Relaxed surfaces of InSbTa6 (Pm-3)

Miller indices refer to the conventional cell with roughly a = 5.3 Å. A slab's termination, or an adsorbate's site, needn't be the most stable one. Unless it was free, the lattice is the bulk crystal's, which may come from another functional.

A (100) slab (6 In, 6 Sb and 36 Ta atoms), relaxed in r2SCAN with the first 16 atoms held:
48
Lattice="7.4781 0 0 0 7.4781 0 0 0 29.4498" pbc="T T F"
Sb 3.739 0 12.738
Ta 6.537 0.941 12.738
Ta 4.68 2.798 12.738
Sb 0 3.739 12.738
Ta 2.798 4.68 12.738
Ta 0.941 6.537 12.738
Ta 1.87 1.87 14.051
Ta 5.609 5.609 14.051
In 0 0 15.382
Ta 4.668 0.929 15.382
Ta 6.549 2.81 15.382
In 3.739 3.739 15.382
Ta 0.929 4.668 15.382
Ta 2.81 6.549 15.382
Ta 1.87 1.87 16.712
Ta 5.609 5.609 16.712
Sb 0 3.739 7.317
Sb 3.739 0 7.36
Ta 6.57 0.934 7.697
Ta 4.673 2.831 7.697
Ta 2.805 4.647 7.697
Ta 0.908 6.545 7.697
Ta 1.869 1.87 8.545
Ta 5.609 5.608 8.545
Ta 4.674 0.935 10.099
Ta 6.54 2.801 10.067
Ta 0.938 4.677 10.067
Ta 2.804 6.543 10.099
In 0 0 10.198
In 3.739 3.739 10.198
Ta 1.869 1.87 11.388
Ta 5.609 5.608 11.388
Sb 3.739 0 17.921
Sb 0 3.739 17.895
Ta 6.526 0.91 18.055
Ta 4.649 2.787 18.055
Ta 2.829 4.691 18.055
Ta 0.952 6.568 18.055
Ta 1.934 1.805 19.494
Ta 5.544 5.673 19.494
Ta 6.509 2.77 20.362
Ta 0.969 4.709 20.362
Ta 4.631 0.892 20.475
Ta 2.847 6.586 20.475
In 0 0 20.995
In 3.739 3.739 20.995
Ta 1.1 2.639 21.975
Ta 6.378 4.839 21.975

A (100) slab (6 In, 6 Sb and 36 Ta atoms), relaxed in r2SCAN:
48
Lattice="5.2878 0 0 0 10.5756 0 0 0 30.7634" pbc="T T F"
Sb 2.644 2.578 7.472
Ta 1.287 10.554 7.765
Ta 4.001 10.554 7.765
Ta 0 2.361 8.64
Ta 0 8.196 8.738
In 0 5.263 9.795
Ta 2.644 9.19 9.929
Ta 2.644 3.928 10.106
Ta 2.644 1.295 10.16
Ta 2.644 6.595 10.258
In 0 10.56 10.339
Ta 0 2.705 11.338
Ta 0 7.829 11.34
Ta 1.326 5.313 12.627
Ta 3.961 5.313 12.627
Sb 2.644 2.683 12.755
Sb 2.644 7.99 12.759
Ta 1.328 0.064 12.854
Ta 3.96 0.064 12.854
Ta 0 7.979 14.036
Ta 0 2.614 14.062
In 0 5.302 15.274
Ta 2.644 1.347 15.372
Ta 2.644 3.982 15.381
Ta 2.644 6.635 15.391
Ta 2.644 9.269 15.382
In 0 0.015 15.49
Ta 0 2.692 16.727
Ta 0 7.901 16.702
Ta 1.328 5.352 17.91
Ta 3.96 5.352 17.91
Sb 2.644 2.703 18.004
Sb 2.644 7.971 18.008
Ta 1.326 0.026 18.136
Ta 3.961 0.026 18.136
Ta 0 2.541 19.423
Ta 0 7.993 19.425
In 0 5.273 20.425
Ta 2.644 1.307 20.506
Ta 2.644 6.583 20.603
Ta 2.644 9.216 20.657
Ta 2.644 3.903 20.834
In 0 10.551 20.968
Ta 0 2.909 22.025
Ta 0 7.649 22.123
Ta 1.287 5.266 22.998
Ta 4.001 5.266 22.998
Sb 2.644 7.866 23.292

A (211) slab (5 In, 5 Sb and 30 Ta atoms), relaxed in r2SCAN:
40
Lattice="7.4781 0 0 0 9.1587 0 0 0 24.6211" pbc="T T F"
Ta 4.862 8.682 7.722
In 7.435 2.865 7.829
Ta 2.655 4.054 7.752
Ta 2.186 0.487 8.02
Sb 0.1 7.568 7.962
Ta 5.388 5 8.092
Ta 3.056 6.864 8.643
Ta 4.451 2.276 8.663
Ta 0.998 5.31 9.616
Ta 6.497 0.746 9.669
Ta 1.871 2.225 10.063
Ta 5.584 6.814 10.051
Sb 3.707 4.533 10.333
In 3.768 9.124 10.323
Ta 6.509 3.832 10.614
Ta 0.976 8.433 10.678
Ta 2.763 6.821 11.749
Ta 4.724 2.248 11.772
Sb 0 1.526 12.311
Ta 1.758 3.818 12.327
In 0 6.106 12.311
Ta 5.72 8.393 12.294
Ta 2.754 0.805 12.849
Ta 4.715 5.391 12.872
Ta 6.502 3.778 13.943
Ta 0.969 8.38 14.007
In 3.711 3.087 14.298
Sb 3.771 7.678 14.288
Ta 5.607 0.828 14.559
Ta 1.894 5.397 14.57
Ta 0.981 2.306 14.952
Ta 6.48 6.902 15.005
Ta 3.027 0.777 15.958
Ta 4.422 5.347 15.978
Ta 2.09 7.212 16.529
Ta 5.292 2.566 16.602
Sb 7.378 4.644 16.659
In 0.043 0.188 16.792
Ta 2.616 3.529 16.899
Ta 4.823 8.158 16.869

A (111) slab (8 In, 8 Sb and 48 Ta atoms), relaxed in r2SCAN:
64
Lattice="7.4781 0 0 0 12.9524 0 0 0 27.1116" pbc="T T F"
Sb 7.476 12.95 7.577
Ta 4.367 0.646 8.376
Ta 2.107 2.378 8.385
Ta 4.758 3.42 8.41
Ta 0.581 7.111 8.429
Ta 5.88 8.898 8.426
Ta 1.017 9.927 8.399
In 0.005 4.314 8.856
In 3.74 10.8 8.896
Ta 1.901 0.126 9.756
Ta 6.412 1.566 9.759
Ta 2.94 4.768 9.778
Ta 5.611 6.648 9.792
Ta 2.672 8.026 9.782
Ta 6.657 11.241 9.771
Sb 3.736 2.141 10.733
Sb 0.008 8.647 10.753
Ta 0.948 2.694 11.191
Ta 5.588 4.32 11.178
Ta 0.944 5.952 11.168
Ta 4.669 9.154 11.205
Ta 1.869 10.796 11.214
Ta 4.681 12.412 11.229
In 0.005 0.006 12.047
In 3.736 6.47 12.077
Ta 2.797 0.469 12.828
Ta 5.663 2.189 12.822
Ta 2.759 3.814 12.818
Ta 6.539 6.954 12.821
Ta 1.939 8.659 12.828
Ta 6.483 10.298 12.824
Sb 0.003 4.32 13.535
Sb 3.736 10.791 13.577
Ta 0.942 1.69 14.283
Ta 4.734 4.813 14.287
Ta 1.8 6.452 14.284
Ta 4.678 8.157 14.291
Ta 0.98 11.297 14.294
Ta 5.554 12.922 14.29
In 0.003 8.641 15.035
In 3.734 2.153 15.064
Ta 6.536 2.699 15.883
Ta 1.87 4.315 15.898
Ta 6.548 5.957 15.907
Ta 2.795 9.159 15.943
Ta 5.629 10.791 15.934
Ta 2.791 12.417 15.921
Sb 0.003 0.018 16.379
Sb 3.731 6.464 16.358
Ta 4.56 3.87 17.341
Ta 1.067 7.085 17.329
Ta 5.606 8.463 17.319
Ta 0.799 10.343 17.334
Ta 4.805 0.592 17.352
Ta 1.838 2.033 17.356
In 7.477 4.311 18.216
In 3.734 10.797 18.256
Ta 6.85 1.513 18.736
Ta 2.722 5.185 18.713
Ta 5.337 6.214 18.685
Ta 3.158 8 18.683
Ta 6.459 11.691 18.701
Ta 1.632 12.733 18.727
Sb 3.741 2.161 19.534

A (110) slab (3 In, 3 Sb and 18 Ta atoms), relaxed in r2SCAN with the first 8 atoms held:
24
Lattice="5.2878 0 0 0 7.4781 0 0 0 25.1883" pbc="T T F"
Sb 2.644 0 11.189
In 0 3.739 11.189
Ta 2.644 4.68 12.13
Ta 0 6.549 12.118
Ta 1.33 1.87 13.059
Ta 3.957 1.87 13.059
Ta 0 4.668 13.999
Ta 2.644 6.537 13.987
In 0 0.063 7.496
Sb 2.644 3.633 7.514
Ta 2.644 0.775 8.423
Ta 0 3.014 8.391
Ta 1.324 5.612 9.341
Ta 3.963 5.612 9.341
Ta 0 1.029 10.242
Ta 2.644 2.723 10.265
Sb 2.644 3.695 14.845
In 0 0.045 14.853
Ta 2.644 0.951 16.142
Ta 0 2.766 16.125
Ta 1.318 5.594 16.635
Ta 3.97 5.594 16.635
Ta 0 0.572 17.6
Ta 2.644 3.131 17.581

A (201) slab (10 In, 10 Sb and 60 Ta atoms), relaxed in r2SCAN:
80
Lattice="5.2878 0 0 0 23.6477 0 0 0 26.7239" pbc="T T F"
Sb 2.644 1.299 7.477
Ta 2.644 8.145 8.331
In 0 9.573 8.276
Ta 2.644 19.948 8.335
In 0 21.387 8.338
Ta 0 0.933 8.588
Ta 0 12.726 8.649
Ta 1.268 3.553 8.825
Ta 4.02 3.553 8.825
Ta 0 6.593 8.75
Ta 1.254 15.344 8.831
Ta 4.034 15.344 8.831
Ta 0 18.427 8.766
Ta 2.644 22.437 9.226
Ta 2.644 10.528 9.303
Sb 2.644 5.892 9.949
Sb 2.644 17.665 9.936
Ta 2.644 13.064 10.145
Ta 2.644 1.176 10.41
Ta 0 11.243 10.844
Ta 1.334 8.34 10.939
Ta 3.954 8.34 10.939
Ta 1.329 20.114 10.915
Ta 3.959 20.114 10.915
Ta 0 23.089 10.868
Ta 0 5.281 11.012
Ta 0 17.083 11.002
In 0 2.353 11.111
In 0 14.143 11.129
Ta 2.644 3.545 11.632
Ta 2.644 15.332 11.654
Sb 2.644 22.445 12.132
Sb 2.644 10.724 12.154
Ta 2.644 17.715 12.827
Ta 2.644 5.88 12.852
Ta 1.333 1.14 13.322
Ta 3.955 1.14 13.322
Ta 0 10.036 13.268
Ta 0 21.858 13.289
In 0 7.094 13.362
Ta 1.333 13.049 13.402
Ta 3.955 13.049 13.402
Ta 0 15.978 13.435
In 0 18.918 13.362
Ta 0 4.152 13.456
Ta 2.644 8.309 13.872
Ta 2.644 20.122 13.897
Sb 2.644 3.465 14.57
Sb 2.644 15.391 14.591
Ta 2.644 10.643 15.092
Ta 2.644 22.504 15.07
In 0 0.046 15.595
In 0 11.836 15.613
Ta 0 8.908 15.711
Ta 0 20.754 15.722
Ta 1.334 5.849 15.785
Ta 3.954 5.849 15.785
Ta 1.329 17.722 15.809
Ta 3.959 17.722 15.809
Ta 0 2.946 15.88
Ta 0 14.747 15.856
Ta 2.644 13.013 16.314
Ta 2.644 1.125 16.579
Sb 2.644 8.296 16.775
Sb 2.644 20.171 16.788
Ta 2.644 3.661 17.421
Ta 2.644 15.4 17.498
Ta 1.268 10.635 17.899
Ta 4.02 10.635 17.899
Ta 1.254 22.493 17.893
Ta 4.034 22.493 17.893
Ta 0 7.595 17.974
Ta 0 19.409 17.958
Ta 0 1.463 18.075
Ta 0 13.255 18.136
In 0 4.615 18.448
Ta 2.644 6.044 18.393
In 0 16.45 18.386
Ta 2.644 17.889 18.389
Sb 2.644 12.889 19.247

A (221) slab (12 In, 12 Sb and 72 Ta atoms), relaxed in r2SCAN:
96
Lattice="11.8239 0 0 -4.7295 14.1886 0 0 0 25.4867" pbc="T T F"
Sb -1.138 7.474 7.498
Ta 8.165 6.096 7.704
Ta 5.884 13.252 7.726
Ta 5.828 7.527 8.148
Ta 8.224 0.438 8.158
In 2.469 4.801 8.3
In 0.163 11.912 8.276
Ta 5.781 4.744 8.414
Ta 3.495 11.882 8.401
Ta -0.426 4.587 8.513
Ta -2.695 11.652 8.538
Ta 8.136 8.663 8.937
Ta 10.487 1.61 8.969
Ta 3.367 0.363 9.223
Sb 5.893 1.918 9.215
Ta 8.404 3.885 9.229
Ta 1.109 7.507 9.225
Sb 3.566 9.061 9.214
Ta 6.103 11.02 9.199
Ta 1.123 2.385 9.725
Ta -1.212 9.487 9.692
Ta -4.049 13.407 9.974
Ta -1.739 6.243 10.08
Ta 4.272 6.212 10.101
Ta 1.953 13.293 10.122
In 7.179 6.311 10.353
In 4.859 13.417 10.359
Ta 3.518 3.107 10.553
Ta 1.188 10.221 10.574
Ta 8.32 1.756 10.95
Ta 1.13 5.41 10.888
Ta 5.968 8.876 10.941
Ta -1.196 12.525 10.891
Sb -1.161 3.558 11.106
Sb -3.505 10.67 11.091
Ta 5.903 3.936 11.38
Ta 3.565 11.06 11.384
Ta 2.925 7.845 11.846
Ta 5.283 0.733 11.857
In 2.388 0.806 11.921
Ta 11.332 0.845 11.879
In 0.017 7.897 11.901
Ta 8.951 7.936 11.883
Ta 8.288 4.642 12.337
Ta 5.943 11.74 12.344
Ta 1.264 3.357 12.688
Sb 3.54 5.129 12.731
Ta -1.1 10.439 12.688
Ta 5.83 6.903 12.799
Sb 1.19 12.213 12.756
Ta 3.466 13.985 12.798
Ta -1.214 5.602 13.143
Ta -3.559 12.7 13.15
In 7.071 2.347 13.566
Ta 9.951 2.308 13.607
Ta 4.176 2.42 13.63
In 4.712 9.445 13.586
Ta 7.603 9.406 13.604
Ta 1.805 9.496 13.641
Ta 1.164 6.282 14.103
Ta -1.173 13.406 14.107
Sb 8.235 6.671 14.396
Sb 5.891 13.784 14.381
Ta 1.139 1.397 14.537
Ta -1.239 8.465 14.546
Ta 5.925 4.817 14.596
Ta 3.6 11.931 14.599
Ta 5.941 0.046 14.934
Ta 3.542 7.12 14.913
In -0.13 3.925 15.128
In -2.45 11.03 15.134
Ta 2.776 4.048 15.365
Ta 0.458 11.13 15.385
Ta 6.468 11.099 15.407
Ta 8.779 3.935 15.513
Ta 8.336 0.768 15.762
Ta 5.942 7.855 15.795
Sb 3.567 1.235 16.272
Ta 6.092 2.79 16.264
Ta -1.373 6.322 16.288
Sb 1.164 8.281 16.273
Ta 3.621 9.834 16.262
Ta -3.675 13.456 16.257
Ta 10.796 1.543 16.518
Ta 8.418 8.679 16.549
Ta 7.424 5.689 16.949
Ta 5.156 12.754 16.973
Ta 1.234 5.459 17.086
Ta -1.051 12.598 17.073
In 4.566 5.43 17.211
In 2.261 12.541 17.187
Ta 1.235 2.715 17.329
Ta -1.098 9.815 17.339
Ta -1.154 4.09 17.76
Ta -3.435 11.246 17.783
Sb 5.868 9.868 17.989

A (210) slab (5 In, 5 Sb and 30 Ta atoms), relaxed in r2SCAN with the first 16 atoms held:
40
Lattice="5.2878 0 0 0 11.8239 0 0 0 26.1439" pbc="T T F"
In 0 9.459 11.005
Ta 0 2.357 11.6
Sb 2.644 1.182 12.187
Ta 2.644 4.135 12.18
Ta 1.33 7.094 12.187
Ta 3.957 7.094 12.187
Ta 2.644 10.054 12.195
Ta 0 0.007 12.774
In 0 4.73 13.369
Ta 0 9.452 13.964
Ta 2.644 11.229 14.544
Ta 1.33 2.365 14.552
Ta 3.957 2.365 14.552
Ta 2.644 5.324 14.559
Sb 2.644 8.277 14.552
Ta 0 7.102 15.139
Sb 2.644 10.428 7.249
Ta 2.644 7.466 7.569
Ta 2.644 1.391 7.676
Ta 1.373 4.784 7.716
Ta 3.914 4.784 7.716
Ta 0 9.741 8.154
In 0 2.311 8.501
Ta 0 7.167 9.066
Ta 2.644 3.015 9.705
Ta 1.322 0.003 9.775
Ta 3.966 0.003 9.775
Ta 2.644 8.846 9.775
Sb 2.644 5.97 9.964
Ta 0 4.734 10.387
In 0 11.807 15.585
Ta 0 4.759 16.354
Ta 1.317 9.514 16.807
Ta 3.971 9.514 16.807
Ta 2.644 6.706 16.906
Sb 2.644 3.577 17.004
Ta 2.644 0.551 17.085
Ta 0 2.137 17.314
In 0 7.178 18.092
Ta 0 11.536 18.359

A (312) slab (8 In, 8 Sb and 48 Ta atoms), relaxed in r2SCAN with the first 24 atoms held:
64
Lattice="9.1587 0 0 -3.0529 11.4229 0 0 0 25.8637" pbc="T T F"
Ta 3.811 2.25 11.343
Ta -0.758 10.812 11.348
Ta 8.4 0.413 11.69
Ta 6.864 6.114 11.699
Sb 1.526 8.975 11.694
In 6.106 8.975 11.694
Ta 2.295 4.277 12.045
Ta 3.811 7.138 12.041
Ta -0.758 3.469 12.761
Ta 0.758 6.33 12.756
Sb 1.526 1.632 13.107
In 6.106 1.632 13.107
Ta 5.347 4.493 13.103
Ta 3.811 10.194 13.112
Ta -0.758 8.357 13.458
Ta 0.758 11.218 13.454
Ta 5.347 7.549 14.174
Ta -2.295 10.409 14.17
Ta 3.811 2.851 14.525
Sb -1.526 5.711 14.521
In 3.053 5.711 14.521
Ta 2.295 8.572 14.516
Ta 8.4 1.013 14.872
Ta 0.758 3.874 14.867
In 2.913 8.265 7.383
Sb -1.48 8.051 7.485
Ta 3.962 5.552 7.739
Ta 2.314 11.318 7.84
Ta 0.561 6.053 7.853
Ta -0.449 3.414 8.05
Ta 5.102 2.793 8.519
In 2.825 0.876 8.672
Ta 6.897 5.316 8.651
Sb 7.79 0.772 8.881
Ta 0.769 9.514 8.93
Ta 2.316 3.88 8.961
Ta 5.359 7.487 9.221
Ta -2.355 10.15 9.201
Ta 2.26 6.698 9.838
Ta 3.825 9.58 9.961
Ta 0.783 2.134 10.329
Ta -0.72 7.783 10.303
In -0.001 4.939 10.41
Sb 4.586 4.91 10.409
Ta 6.872 3.076 10.55
Ta 5.299 0.199 10.561
Ta 6.88 3.088 15.62
Ta 5.289 0.192 15.658
In -0.012 9.726 15.739
Ta 2.243 1.099 15.846
Sb 4.606 9.78 15.908
Ta 0.728 6.885 16.086
Ta 5.289 5.192 16.209
Ta 7.011 7.84 16.413
Ta 3.771 7.161 16.88
Ta 2.418 4.502 16.961
Ta -0.87 5.035 17.163
Ta -2.197 10.657 17.301
Ta 7.083 0.816 17.402
Sb 4.571 2.563 17.416
Ta 2.211 9.416 17.49
In 0.286 2.395 17.573
Ta 0.43 11.309 18.052
Ta -0.338 8.616 18.277

A (321) slab (8 In, 8 Sb and 48 Ta atoms), relaxed in r2SCAN with the first 24 atoms held:
64
Lattice="9.1587 0 0 3.0529 11.4229 0 0 0 25.8547" pbc="T T F"
Ta 8.4 5.106 11.339
Ta 6.864 7.957 11.334
Ta 2.295 1.219 11.69
Ta 3.811 6.941 11.699
Sb 4.579 9.791 11.694
In 9.159 9.791 11.694
Ta 6.864 3.053 12.05
Ta 8.4 0.203 12.054
Ta 3.811 3.877 12.747
Ta 5.347 1.026 12.752
Ta 9.917 2.861 13.112
Sb 1.526 5.711 13.107
In 6.106 5.711 13.107
Ta 2.295 8.562 13.103
Ta 8.4 7.546 13.467
Ta 6.864 10.397 13.463
Ta 5.347 8.37 14.165
Ta 3.811 11.22 14.161
In 3.053 1.632 14.521
Sb 7.632 1.632 14.521
Ta 8.4 4.482 14.516
Ta 9.917 10.204 14.525
Ta 5.347 3.466 14.881
Ta 3.811 6.317 14.876
Sb 10.567 10.553 7.415
In 6.028 10.69 7.447
Ta 8.663 1.786 7.689
Ta 5.121 1.185 7.924
Ta 9.989 7.588 7.882
Ta 4.13 3.883 8.06
Ta 9.67 4.506 8.492
Ta 2.316 2.007 8.644
In 3.181 6.516 8.801
Sb 7.517 6.476 8.782
Ta 6.903 3.425 8.935
Ta 8.317 9.342 8.86
Ta 5.276 8.534 9.239
Ta 3.822 11.267 9.29
Ta 6.843 0.648 9.868
Ta 11.478 9.141 9.95
Ta 5.357 5.225 10.291
Ta 6.912 11.017 10.277
Sb 4.573 2.422 10.42
In 9.171 2.441 10.408
Ta 2.284 4.283 10.547
Ta 9.866 7.139 10.562
Ta 2.326 4.268 15.586
Ta 9.895 7.171 15.68
Sb 7.599 9.056 15.737
Ta 6.824 6.22 15.902
In 3.102 9.014 15.955
Ta 5.336 0.483 16.093
Ta 0.719 2.185 16.179
Ta 5.477 10.943 16.437
Ta 8.333 0.244 16.886
Ta 7.021 2.969 16.896
Ta 3.465 2.142 17.267
Ta 5.449 8.069 17.296
Ta 2.518 6.544 17.448
Ta 9.815 9.483 17.425
Sb 4.742 4.826 17.46
In 9.227 4.805 17.487
Ta 8.136 7.482 18.018
Ta 7.227 10.152 18.277

A (312) slab (16 In, 16 Sb and 96 Ta atoms), relaxed in r2SCAN:
128
Lattice="11.8239 0 0 4.7295 17.6963 0 0 0 26.9258" pbc="T T F"
Ta 10.566 0.056 7.665
Ta 8.176 1.479 7.866
Ta 10.446 2.712 8.428
In 7.178 7.784 8.359
In 9.616 16.498 8.45
Sb 5.856 3.195 8.507
Ta 8.324 5.121 8.478
Sb 8.155 12.052 8.54
Ta 12.924 16.506 8.598
Ta 4.282 7.287 8.745
Ta 10.165 7.467 8.785
Ta 6.757 16.335 8.779
Ta 3.397 1.69 8.932
Ta 5.717 10.549 8.926
Ta 1.187 3.614 9.037
Ta 3.421 12.215 9.102
Ta 15.549 15.821 9.504
Ta 13.267 6.99 9.595
Ta 3.468 4.599 9.722
In 11.925 9.662 9.67
Ta 5.718 13.451 9.722
Ta 0.649 0.647 9.828
Sb 12.965 13.891 9.899
Ta 6.656 0.531 10.022
Ta 3.201 9.4 9.977
Ta 8.961 9.477 9.969
Sb 10.742 5.074 10.057
In 9.563 0.673 10.238
Ta 10.456 12.399 10.206
Ta 8.309 3.298 10.286
Ta 5.902 5.57 10.279
Ta 8.19 14.412 10.32
Ta 5.926 8.74 10.914
Ta 8.241 17.61 10.879
Ta 8.319 6.444 10.976
Ta 10.613 15.318 11.038
Ta 5.279 2.446 11.347
Ta 7.701 11.351 11.348
Ta 13.688 11.375 11.344
Ta 11.312 2.577 11.389
In 2.36 2.54 11.459
Sb 3.627 6.967 11.478
In 4.776 11.379 11.489
Sb 5.909 15.869 11.462
Ta 10.658 7.536 11.611
Ta 15.402 14.058 11.629
Ta 13.107 5.256 11.669
Ta 13.012 16.26 11.673
Ta 13.051 8.39 12.294
Ta 10.627 10.674 12.266
Ta 8.203 1.743 12.512
Ta 15.379 17.175 12.52
Ta 4.174 4.442 12.737
Sb 8.303 8.845 12.748
Ta 6.537 13.322 12.727
Ta 12.366 13.261 12.73
In 7.082 4.396 12.797
Ta 10.027 4.399 12.792
In 9.451 13.311 12.783
Sb 10.659 17.676 12.806
Ta 1.148 0.531 13.128
Ta 5.996 7.077 13.094
Ta 3.534 9.346 13.11
Ta 8.329 15.963 13.096
Ta 3.56 1.398 13.815
Ta 1.098 3.667 13.831
Ta 5.947 10.213 13.798
Ta 3.495 12.477 13.83
Ta 8.891 6.345 14.134
In 11.836 6.349 14.129
Sb 12.989 10.765 14.12
In 14.197 15.13 14.142
Sb 10.615 1.899 14.178
Ta 2.92 6.302 14.188
Ta 5.287 15.118 14.199
Ta 11.282 15.179 14.195
Ta 10.715 9.001 14.414
Ta 8.268 11.266 14.406
Ta 5.867 2.355 14.631
Ta 8.291 0.07 14.66
Ta 8.261 3.208 15.314
Ta 5.811 5.489 15.256
Ta 10.636 12.18 15.253
Ta 8.246 14.382 15.297
Sb 3.467 3.777 15.448
In 7.048 17.062 15.437
In 4.735 8.205 15.467
Ta 7.606 8.167 15.536
Sb 5.915 12.571 15.464
Ta 13.639 8.298 15.579
Ta 9.96 17.065 15.582
Ta 15.946 17.089 15.578
Ta 13.035 13.122 15.887
Ta 1.168 2.004 16.012
Ta 10.6 4.3 15.95
Ta 3.583 10.83 16.047
Ta 13.016 5.174 16.647
Ta 10.609 7.446 16.64
Ta 15.458 14.029 16.606
In 9.355 10.071 16.688
Ta 13.192 16.042 16.72
Ta 3.894 1.345 16.949
Sb 8.176 5.67 16.869
Ta 12.262 10.213 16.904
Ta 9.957 1.267 16.957
Sb 10.682 14.55 17.026
Ta 6.445 10.098 17.098
Ta 3.626 6.145 17.203
Ta 6.105 14.99 17.203
In 6.993 1.082 17.256
Ta 5.651 3.754 17.331
Ta 8.099 12.62 17.422
Ta 8.403 16.226 17.824
Ta 5.907 7.13 17.889
Ta 1.378 0.195 18
Ta 3.697 9.054 17.994
Ta 8.753 3.277 18.141
Ta 5.067 12.106 18.147
Ta 2.812 3.457 18.181
Ta 10.724 11.935 18.327
Ta 10.594 5.623 18.448
Sb 13.062 7.55 18.419
Sb 15.492 16.389 18.385
Ta 8.472 8.033 18.498
In 14.031 11.943 18.476
In 11.74 2.961 18.567
Ta 10.742 9.265 19.06
Ta 8.353 10.688 19.26
